Relaxed point defects in NaTl4In5Se10 (R-3m)

Each is one defect in a periodic cell, named by the atoms that it adds and removes. Nearby atoms may have rearranged, and its site needn't be the most stable one. Unless it was free, the lattice is the bulk crystal's, which may come from another functional.

One Tl vacancy (In80Na16Se160Tl63, charge -1), relaxed in r2SCAN+rVV10:
319
Lattice="-16.0401 0 0 -8.02 -13.8911 0 -8.02 4.6304 37.4284" pbc="T T T"
Na -14.035 -10.418 -0.003
Se -20.049 -11.571 1.89
Se -16.041 -11.571 1.892
Se -12.028 -11.571 1.891
Se -8.021 -11.571 1.892
Se -18.045 -8.098 1.894
Se -14.034 -8.098 1.891
Se -10.025 -8.099 1.892
Se -6.014 -8.097 1.889
Se -16.039 -4.626 1.891
Se -12.031 -4.626 1.891
Se -8.019 -4.626 1.889
Se -4.01 -4.626 1.89
Se -14.035 -1.153 1.893
Se -10.024 -1.152 1.889
Se -6.014 -1.153 1.893
Se -2.005 -1.152 1.89
In -22.059 -12.73 3.429
In -18.051 -12.733 3.428
In -14.04 -12.73 3.429
In -10.031 -12.733 3.428
In -20.057 -9.26 3.429
In -16.042 -9.26 3.429
In -12.037 -9.26 3.428
In -8.023 -9.259 3.428
In -18.05 -5.784 3.43
In -14.04 -5.788 3.428
In -10.029 -5.785 3.428
In -6.021 -5.786 3.428
In -16.048 -2.315 3.429
In -12.032 -2.315 3.428
In -8.027 -2.316 3.428
In -4.013 -2.315 3.429
Se -22.064 -10.42 4.958
Se -18.052 -10.419 4.954
Se -14.042 -10.42 4.958
Se -10.031 -10.419 4.954
Se -20.058 -6.947 4.954
Se -16.049 -6.947 4.956
Se -12.036 -6.946 4.955
Se -8.028 -6.946 4.955
Se -18.053 -3.474 4.959
Se -14.042 -3.473 4.954
Se -10.032 -3.475 4.957
Se -6.023 -3.473 4.954
Se -16.047 -0.001 4.955
Se -12.039 -0.002 4.955
Se -8.026 -0.002 4.954
Se -4.019 -0.002 4.955
Tl -24.062 -11.573 7.245
Tl -20.052 -11.573 7.246
Tl -16.041 -11.575 7.244
Tl -12.032 -11.574 7.246
Tl -22.057 -8.1 7.245
Tl -18.048 -8.101 7.244
Tl -14.037 -8.101 7.244
Tl -10.027 -8.1 7.245
Tl -20.053 -4.628 7.245
Tl -16.042 -4.628 7.245
Tl -12.03 -4.629 7.245
Tl -8.021 -4.629 7.247
Tl -18.048 -1.156 7.245
Tl -14.036 -1.156 7.244
Tl -10.026 -1.157 7.244
Tl -6.017 -1.156 7.245
Se -24.062 -9.255 9.541
Se -20.052 -9.254 9.535
Se -16.041 -9.256 9.53
Se -12.028 -9.254 9.535
Se -22.058 -5.782 9.535
Se -18.047 -5.783 9.535
Se -14.035 -5.781 9.531
Se -10.024 -5.783 9.54
Se -20.052 -2.309 9.539
Se -16.04 -2.309 9.538
Se -12.03 -2.31 9.539
Se -8.021 -2.312 9.538
Se -18.046 1.163 9.535
Se -14.037 1.162 9.539
Se -10.026 1.162 9.533
Se -6.016 1.161 9.535
In -22.058 -10.415 11.072
In -18.049 -10.416 11.066
In -14.039 -10.414 11.067
In -10.031 -10.418 11.071
In -20.056 -6.942 11.07
In -16.042 -6.944 11.065
In -12.037 -6.942 11.071
In -8.021 -6.942 11.073
In -18.049 -3.471 11.07
In -14.04 -3.472 11.07
In -10.029 -3.47 11.073
In -6.019 -3.472 11.071
In -16.046 0.004 11.073
In -12.033 0.004 11.07
In -8.025 0.004 11.07
In -4.013 0.004 11.07
Se -24.066 -11.575 12.593
Se -20.054 -11.574 12.59
Se -16.046 -11.572 12.585
Se -12.043 -11.575 12.59
Se -22.059 -8.105 12.594
Se -18.049 -8.104 12.583
Se -14.046 -8.106 12.587
Se -10.035 -8.103 12.589
Se -20.054 -4.633 12.591
Se -16.049 -4.634 12.587
Se -12.038 -4.633 12.592
Se -8.027 -4.63 12.596
Se -18.054 -1.16 12.592
Se -14.042 -1.159 12.59
Se -10.032 -1.156 12.592
Se -6.023 -1.157 12.588
Tl -24.062 -9.258 14.905
Tl -20.043 -9.259 14.903
Tl -16.042 -9.259 14.92
Tl -12.041 -9.261 14.903
Tl -22.054 -5.786 14.898
Tl -18.043 -5.79 14.903
Tl -14.043 -5.791 14.902
Tl -10.03 -5.785 14.899
Tl -20.053 -2.315 14.907
Tl -16.044 -2.321 14.898
Tl -12.032 -2.314 14.906
Tl -8.023 -2.309 14.899
Tl -18.054 1.161 14.896
Tl -14.03 1.163 14.898
Tl -10.024 1.167 14.902
Tl -6.02 1.165 14.903
Se -16.037 0.005 17.139
Se -26.063 -10.405 17.16
Se -22.051 -10.404 17.161
Se -18.049 -10.419 17.206
Se -14.026 -10.422 17.202
Se -24.058 -6.937 17.179
Se -20.047 -6.942 17.188
Se -16.04 -6.933 17.2
Se -12.028 -6.943 17.18
Se -22.056 -3.47 17.18
Se -18.051 -3.473 17.165
Se -14.025 -3.474 17.161
Se -10.019 -3.47 17.183
Se -20.057 -0.002 17.165
Se -12.018 -0.002 17.163
Se -8.017 0.005 17.188
In -22.056 -8.105 18.714
In -18.047 -8.1 18.735
In -14.033 -8.101 18.728
In -10.026 -8.106 18.71
In -20.049 -4.627 18.716
In -16.039 -4.595 18.733
In -12.035 -4.63 18.714
In -8.019 -4.629 18.717
In -18.036 -1.152 18.708
In -14.044 -1.154 18.704
In -10.027 -1.155 18.718
In -6.014 -1.156 18.716
In -20.019 2.299 18.735
In -16.041 2.309 18.703
In -12.061 2.298 18.734
In -8.02 2.311 18.736
Se -24.064 -9.262 20.227
Se -20.064 -9.263 20.248
Se -12.024 -9.262 20.242
Se -22.058 -5.791 20.239
Se -18.052 -5.779 20.249
Se -14.035 -5.785 20.244
Se -10.028 -5.791 20.235
Se -20.053 -2.317 20.231
Se -16.042 -2.293 20.221
Se -12.032 -2.319 20.23
Se -8.024 -2.32 20.242
Se -18.023 1.145 20.22
Se -14.062 1.143 20.217
Se -6.009 1.146 20.25
Se -16.042 -9.263 20.257
Se -10.035 1.147 20.252
Tl -26.013 -10.503 22.537
Tl -22.106 -10.509 22.535
Tl -18.056 -10.425 22.542
Tl -14.017 -10.425 22.543
Tl -24.059 -6.962 22.536
Tl -20.047 -6.946 22.539
Tl -16.038 -6.929 22.544
Tl -12.029 -6.947 22.538
Tl -22.04 -3.466 22.538
Tl -10.037 -3.468 22.535
Tl -17.99 -3.381 22.541
Tl -14.084 -3.39 22.54
Tl -19.939 -0.002 22.543
Tl -12.134 0.002 22.536
Tl -8.017 0 22.538
Se -26.063 -8.108 24.825
Se -22.043 -8.112 24.821
Se -18.037 -8.099 24.83
Se -14.029 -8.102 24.834
Se -24.055 -4.629 24.814
Se -20.033 -4.628 24.823
Se -16.032 -4.626 24.845
Se -12.029 -4.628 24.826
Se -22.04 -1.146 24.82
Se -14.052 -1.147 24.845
Se -10.024 -1.148 24.821
Se -20.04 2.318 24.841
Se -16.033 2.294 24.845
Se -12.027 2.318 24.839
Se -8.011 2.319 24.829
Se -18.015 -1.143 24.85
In -24.057 -9.295 26.332
In -26.063 -5.791 26.343
In -22.05 -5.791 26.339
In -24.055 -2.314 26.336
In -20.014 -2.299 26.334
In -12.058 -2.3 26.333
In -28.063 -9.261 26.358
In -20.046 -9.262 26.355
In -16.037 -9.263 26.352
In -18.042 -5.787 26.356
In -14.028 -5.788 26.358
In -16.035 -2.304 26.367
In -14.041 1.149 26.36
In -22.049 1.156 26.354
In -18.03 1.152 26.364
In -10.024 1.158 26.353
Se -26.071 -10.418 27.902
Se -22.045 -10.419 27.897
Se -18.04 -10.42 27.888
Se -14.038 -10.42 27.886
Se -24.057 -6.958 27.868
Se -16.038 -6.954 27.887
Se -20.052 -6.949 27.881
Se -12.028 -6.95 27.889
Se -22.046 -3.472 27.863
Se -18.043 -3.487 27.904
Se -14.036 -3.486 27.903
Se -10.03 -3.47 27.864
Se -20.058 0.001 27.901
Se -16.039 -0.004 27.928
Se -12.019 0.002 27.899
Se -8.021 -0.006 27.877
Tl -26.058 -8.102 30.175
Tl -22.057 -8.102 30.176
Tl -18.046 -8.105 30.181
Tl -14.031 -8.105 30.182
Tl -24.057 -4.634 30.158
Tl -20.054 -4.632 30.175
Tl -16.037 -4.633 30.17
Tl -12.02 -4.63 30.175
Tl -22.055 -1.166 30.174
Tl -18.046 -1.161 30.177
Tl -14.028 -1.161 30.178
Tl -10.022 -1.165 30.174
Tl -20.046 2.313 30.17
Tl -16.037 2.318 30.179
Tl -12.027 2.312 30.168
Tl -8.018 2.311 30.181
Se -28.06 -9.256 32.474
Se -24.053 -9.257 32.479
Se -20.043 -9.257 32.475
Se -16.033 -9.259 32.474
Se -26.053 -5.786 32.478
Se -22.051 -5.785 32.477
Se -18.041 -5.788 32.473
Se -14.024 -5.787 32.472
Se -24.053 -2.319 32.477
Se -20.045 -2.315 32.478
Se -16.031 -2.314 32.473
Se -12.019 -2.315 32.477
Se -22.049 1.155 32.474
Se -18.036 1.159 32.472
Se -14.027 1.159 32.475
Se -10.015 1.156 32.474
In -28.064 -6.945 33.996
In -24.054 -6.945 34.001
In -20.048 -6.946 33.996
In -16.035 -6.944 33.996
In -26.058 -3.475 34.002
In -22.052 -3.475 34
In -18.04 -3.474 33.998
In -14.03 -3.475 33.997
In -24.055 -0.003 33.996
In -20.044 0.001 33.997
In -16.036 0 33.995
In -12.024 -0.001 33.998
In -22.048 3.471 33.997
In -18.041 3.47 33.998
In -14.03 3.473 33.999
In -10.022 3.471 33.997
Se -30.079 -8.108 35.538
Se -26.067 -8.109 35.54
Se -22.055 -8.108 35.543
Se -18.045 -8.107 35.537
Se -28.073 -4.635 35.541
Se -24.061 -4.635 35.546
Se -20.05 -4.635 35.541
Se -16.041 -4.635 35.539
Se -26.066 -1.161 35.541
Se -22.054 -1.161 35.539
Se -18.047 -1.163 35.539
Se -14.037 -1.162 35.538
Se -24.061 2.313 35.538
Se -20.052 2.311 35.541
Se -16.04 2.311 35.54
Se -12.031 2.311 35.54
Na -28.072 -9.259 37.423
Na -24.061 -9.26 37.424
Na -16.041 -9.26 37.424
Na -26.066 -5.788 37.424
Na -18.046 -5.787 37.423
Na -14.036 -5.788 37.424
Na -24.06 -2.314 37.424
Na -20.051 -2.315 37.424
Na -16.042 -2.315 37.423
Na -12.03 -2.314 37.423
Na -22.057 1.158 37.424
Na -18.046 1.158 37.423
Na -14.036 1.158 37.424
Na -10.025 1.158 37.424
Na -12.031 4.631 37.424

One In vacancy (In79Na16Se160Tl64, charge -3), relaxed in r2SCAN+rVV10:
319
Lattice="-16.0401 0 0 -8.02 -13.8911 0 -8.02 4.6304 37.4284" pbc="T T T"
Na -18.046 -10.418 -0.003
Na -14.035 -10.418 -0.003
Na -10.025 -10.418 -0.001
Na -6.015 -10.418 0
Na -16.041 -6.944 -0.004
Na -12.03 -6.946 0
Na -8.018 -6.946 0.002
Na -4.01 -6.945 -0.001
Na -14.035 -3.473 0
Na -10.024 -3.473 0.003
Na -6.014 -3.474 0.002
Na -2.005 -3.473 -0.001
Na -12.03 0 0
Na -8.019 0 0
Na -4.01 0 -0.001
Na 0 0 0
Se -20.049 -11.572 1.885
Se -16.039 -11.577 1.878
Se -12.028 -11.571 1.884
Se -8.02 -11.571 1.89
Se -18.049 -8.096 1.878
Se -14.03 -8.096 1.878
Se -10.021 -8.098 1.891
Se -6.014 -8.098 1.891
Se -16.039 -4.625 1.885
Se -12.027 -4.625 1.891
Se -8.019 -4.626 1.893
Se -4.011 -4.625 1.891
Se -14.034 -1.153 1.89
Se -10.023 -1.155 1.89
Se -6.014 -1.156 1.891
Se -2.004 -1.153 1.887
In -22.059 -12.732 3.436
In -18.05 -12.732 3.431
In -14.038 -12.732 3.431
In -10.032 -12.734 3.434
In -20.053 -9.261 3.432
In -16.045 -9.26 3.416
In -12.036 -9.261 3.431
In -8.023 -9.261 3.44
In -18.048 -5.788 3.432
In -14.041 -5.788 3.43
In -10.03 -5.787 3.438
In -6.02 -5.788 3.437
In -16.046 -2.315 3.435
In -12.035 -2.314 3.439
In -8.025 -2.315 3.438
In -4.012 -2.313 3.438
Se -18.042 -10.414 4.942
Se -14.052 -10.414 4.943
Se -16.046 -6.957 4.943
Se -22.057 -10.42 4.958
Se -10.036 -10.42 4.955
Se -20.054 -6.948 4.955
Se -12.04 -6.949 4.955
Se -8.028 -6.948 4.962
Se -18.05 -3.478 4.956
Se -14.045 -3.478 4.955
Se -10.034 -3.474 4.963
Se -6.02 -3.473 4.96
Se -16.047 -0.001 4.954
Se -12.035 0.002 4.956
Se -8.026 0.003 4.954
Se -4.02 0.002 4.957
Tl -24.062 -11.569 7.272
Tl -20.031 -11.562 7.27
Tl -16.042 -11.572 7.271
Tl -12.048 -11.563 7.272
Tl -22.053 -8.099 7.275
Tl -18.046 -8.1 7.269
Tl -14.037 -8.099 7.272
Tl -10.03 -8.101 7.274
Tl -20.05 -4.629 7.275
Tl -16.042 -4.649 7.269
Tl -12.034 -4.631 7.275
Tl -8.021 -4.628 7.278
Tl -18.05 -1.156 7.273
Tl -14.034 -1.157 7.27
Tl -6.017 -1.151 7.274
Tl -10.024 -1.15 7.275
Se -22.026 -12.712 9.479
Se -10.054 -12.712 9.481
Se -16.039 -9.256 9.548
Se -24.06 -9.243 9.524
Se -20.046 -9.247 9.544
Se -12.034 -9.25 9.544
Se -22.054 -5.783 9.532
Se -18.051 -5.791 9.544
Se -14.031 -5.79 9.544
Se -10.026 -5.785 9.53
Se -20.06 -2.315 9.527
Se -16.04 -2.345 9.481
Se -12.018 -2.316 9.525
Se -8.018 -2.309 9.533
Se -10.016 1.161 9.546
Se -6.024 1.16 9.546
In -16.043 0 10.998
In -22.065 -10.412 11.075
In -18.051 -10.419 11.087
In -14.034 -10.419 11.085
In -10.021 -10.412 11.079
In -20.067 -6.936 11.106
In -16.043 -6.94 11.086
In -12.022 -6.937 11.103
In -8.023 -6.938 11.091
In -18.057 -3.469 11.077
In -14.029 -3.468 11.08
In -10.022 -3.476 11.088
In -6.023 -3.475 11.094
In -12.031 -0.007 11.078
In -8.024 -0.012 11.107
In -4.014 -0.007 11.08
Se -24.064 -11.618 12.525
Se -18.016 -1.14 12.529
Se -14.074 -1.138 12.528
Se -20.064 -11.582 12.585
Se -16.046 -11.578 12.606
Se -12.027 -11.582 12.588
Se -22.069 -8.107 12.599
Se -18.053 -8.104 12.604
Se -14.04 -8.104 12.603
Se -10.024 -8.106 12.598
Se -20.059 -4.624 12.602
Se -16.046 -4.622 12.586
Se -12.033 -4.626 12.598
Se -8.026 -4.633 12.589
Se -10.036 -1.167 12.6
Se -6.016 -1.166 12.602
Tl -20.075 -9.258 14.916
Tl -16.041 -9.259 14.912
Tl -12.005 -9.256 14.918
Tl -18.058 -5.765 14.917
Tl -14.02 -5.765 14.917
Tl -16.038 -2.308 14.921
Tl -10.035 1.136 14.915
Tl -6.003 1.138 14.917
Tl -18.039 1.158 14.92
Tl -14.037 1.158 14.927
Tl -24.06 -9.283 15.009
Tl -20.033 -2.302 15.015
Tl -12.048 -2.302 15.013
Tl -22.118 -5.748 15.055
Tl -9.956 -5.748 15.058
Tl -8.018 -2.391 15.055
Se -24.055 -7.067 17.11
Se -21.948 -3.41 17.117
Se -10.127 -3.408 17.115
Se -26.075 -10.423 17.219
Se -22.039 -10.425 17.216
Se -18.034 -10.413 17.166
Se -14.038 -10.41 17.165
Se -16.036 -6.952 17.165
Se -12.041 -6.95 17.16
Se -20.031 -6.95 17.158
Se -18.023 -3.475 17.214
Se -14.046 -3.477 17.219
Se -20.041 0.022 17.214
Se -16.035 0.005 17.201
Se -12.029 0.02 17.216
Se -8.016 0.019 17.157
In -24.059 -11.567 18.728
In -18.049 -8.1 18.696
In -14.027 -8.099 18.697
In -22.093 -8.034 18.71
In -9.982 -8.033 18.71
In -20.128 -4.63 18.711
In -16.038 -4.63 18.712
In -11.95 -4.63 18.711
In -18.049 -1.16 18.726
In -14.028 -1.159 18.727
In -9.983 -1.227 18.712
In -6.053 -1.227 18.71
In -12.029 2.316 18.712
In -8.018 2.308 18.697
In -4.008 2.316 18.712
Se -20.049 -9.278 20.209
Se -16.042 -9.265 20.223
Se -12.036 -9.28 20.209
Se -18.032 -5.783 20.205
Se -14.054 -5.785 20.21
Se -10.038 1.165 20.207
Se -6.002 1.162 20.203
Se -24.062 -9.277 20.266
Se -21.95 -5.852 20.306
Se -10.127 -5.848 20.303
Se -20.037 -2.309 20.261
Se -16.042 -2.308 20.259
Se -12.046 -2.311 20.266
Se -8.02 -2.194 20.309
Se -18.039 1.15 20.259
Se -14.044 1.152 20.259
Tl -20.032 -6.957 22.409
Tl -12.042 -6.956 22.407
Tl -24.06 -6.868 22.367
Tl -22.12 -3.512 22.364
Tl -9.957 -3.511 22.365
Tl -8.017 0.021 22.413
Tl -26.074 -10.398 22.507
Tl -22.044 -10.396 22.508
Tl -18.041 -10.418 22.497
Tl -14.039 -10.42 22.5
Tl -16.041 -6.952 22.501
Tl -18.059 -3.494 22.506
Tl -14.02 -3.494 22.508
Tl -20.073 -0.005 22.506
Tl -16.038 -0.001 22.514
Tl -12.004 -0.003 22.508
Se -26.062 -8.094 24.823
Se -22.044 -8.093 24.827
Se -24.053 -4.627 24.837
Se -20.046 -4.636 24.828
Se -16.034 -4.637 24.838
Se -12.019 -4.636 24.822
Se -22.054 -1.154 24.828
Se -18.039 -1.156 24.825
Se -14.027 -1.155 24.822
Se -10.01 -1.154 24.828
Se -20.051 2.32 24.837
Se -16.032 2.318 24.82
Se -12.017 2.321 24.84
Se -18.007 -8.121 24.895
Se -14.061 -8.12 24.895
Se -8.015 2.357 24.898
In -28.064 -9.254 26.344
In -20.048 -9.254 26.347
In -24.057 -9.249 26.319
In -26.056 -5.786 26.331
In -22.057 -5.784 26.339
In -18.05 -5.792 26.345
In -14.022 -5.79 26.346
In -24.055 -2.322 26.335
In -20.058 -2.325 26.323
In -16.035 -2.321 26.341
In -12.014 -2.325 26.32
In -22.059 1.152 26.346
In -18.045 1.161 26.342
In -14.029 1.159 26.34
In -10.015 1.153 26.349
In -16.037 -9.26 26.425
Se -26.055 -10.42 27.882
Se -22.064 -10.421 27.881
Se -24.061 -6.951 27.894
Se -20.062 -6.945 27.901
Se -16.039 -6.916 27.943
Se -12.02 -6.946 27.897
Se -22.054 -3.476 27.898
Se -18.048 -3.47 27.882
Se -14.028 -3.47 27.882
Se -10.025 -3.478 27.893
Se -20.045 -0.012 27.882
Se -16.041 -0.005 27.879
Se -12.033 -0.014 27.881
Se -8.02 -0.017 27.901
Se -22.027 3.452 27.943
Se -10.053 3.452 27.947
Tl -24.059 -4.634 30.149
Tl -26.065 -8.11 30.153
Tl -22.056 -8.111 30.152
Tl -18.045 -8.104 30.155
Tl -14.029 -8.104 30.153
Tl -20.046 -4.63 30.153
Tl -16.038 -4.613 30.157
Tl -12.031 -4.632 30.152
Tl -22.051 -1.158 30.153
Tl -18.043 -1.161 30.155
Tl -14.035 -1.161 30.157
Tl -10.026 -1.161 30.153
Tl -20.032 2.303 30.154
Tl -16.038 2.312 30.155
Tl -12.048 2.301 30.156
Tl -8.018 2.309 30.155
Se -28.061 -9.262 32.473
Se -24.054 -9.264 32.475
Se -20.045 -9.262 32.472
Se -16.032 -9.26 32.475
Se -26.06 -5.788 32.468
Se -22.046 -5.789 32.466
Se -18.035 -5.784 32.471
Se -14.03 -5.784 32.472
Se -24.051 -2.313 32.467
Se -20.04 -2.311 32.475
Se -16.034 -2.304 32.484
Se -12.026 -2.313 32.474
Se -22.045 1.159 32.473
Se -18.028 1.153 32.485
Se -14.038 1.153 32.484
Se -10.023 1.159 32.47
In -28.067 -6.947 33.99
In -24.056 -6.946 33.991
In -20.044 -6.946 33.988
In -16.035 -6.945 33.993
In -26.06 -3.473 33.992
In -22.051 -3.475 33.99
In -18.039 -3.475 33.997
In -14.033 -3.473 33.996
In -24.057 0 33.989
In -20.045 0.001 33.997
In -16.035 -0.001 34.01
In -12.027 0 33.996
In -22.049 3.471 33.995
In -18.043 3.47 33.997
In -14.03 3.471 33.997
In -10.021 3.471 33.992
Se -30.077 -8.108 35.54
Se -26.066 -8.106 35.538
Se -22.056 -8.106 35.537
Se -18.046 -8.108 35.538
Se -28.07 -4.635 35.538
Se -24.062 -4.635 35.537
Se -20.053 -4.635 35.538
Se -16.041 -4.635 35.545
Se -26.066 -1.163 35.538
Se -22.058 -1.163 35.537
Se -18.051 -1.165 35.55
Se -14.031 -1.166 35.549
Se -24.061 2.31 35.539
Se -20.051 2.311 35.546
Se -16.042 2.316 35.55
Se -12.031 2.311 35.543
